Relaxed structures: Im-3m Na(110) on Pm-3m TiTc(110)

2 cells of Na(110) on 2 of TiTc(110), with [001] along [1-10]; the film is strained by +4.4% and +4.4% in the plane and −3.5% along its normal. The learned potential PET-MAD placed the film on the substrate, for up to three pairs of terminations. DFT then relaxed up to 6 Å on each side of the interface, with the rest of the substrate held and the rest of the film rigid, and the same atoms of each slab alone.

The interface (Na8Tc12Ti12), relaxed in r2SCAN+rVV10:
32
Lattice="0 4.3672 0 -6.1761 0 0 0 0 35.84" pbc="T T F"
Tc -4.63 4.365 6.835
Tc -1.542 4.365 6.835
Ti -6.174 2.178 6.896
Ti -3.086 2.178 6.896
Tc -4.629 2.183 8.964
Tc -1.541 2.183 8.964
Ti -6.172 4.366 8.983
Ti -3.084 4.366 8.983
Ti -3.09 2.183 11.143
Ti -0.002 2.183 11.143
Tc -4.632 4.367 11.14
Tc -1.544 4.367 11.14
Ti -3.088 0 13.288
Tc -4.635 2.183 13.308
Tc -1.542 2.183 13.309
Ti -0.001 4.367 13.297
Ti -3.086 2.184 15.445
Tc -4.641 0 15.48
Tc -1.533 0 15.481
Ti -6.175 2.183 15.488
Ti -3.086 0.003 17.49
Ti -6.174 4.365 17.61
Tc -4.585 2.184 17.676
Tc -1.581 2.184 17.686
Na -6.113 2.16 20.372
Na -3.005 4.329 20.425
Na -2.922 2.154 23.385
Na -6.011 4.34 23.372
Na -5.993 2.156 26.316
Na -2.905 4.34 26.316
Na -2.905 2.16 29.169
Na -5.993 4.344 29.169

The strained slab of Im-3m Na(110) alone (Na8), relaxed in r2SCAN+rVV10:
8
Lattice="0 4.3672 0 -6.1761 0 0 0 0 21.6" pbc="T T F"
Na -5.96 2.15 6.539
Na -2.876 4.323 6.537
Na -2.884 2.155 9.338
Na -5.978 4.339 9.344
Na -5.989 2.158 12.209
Na -2.901 4.341 12.209
Na -2.901 2.162 15.063
Na -5.989 4.346 15.063
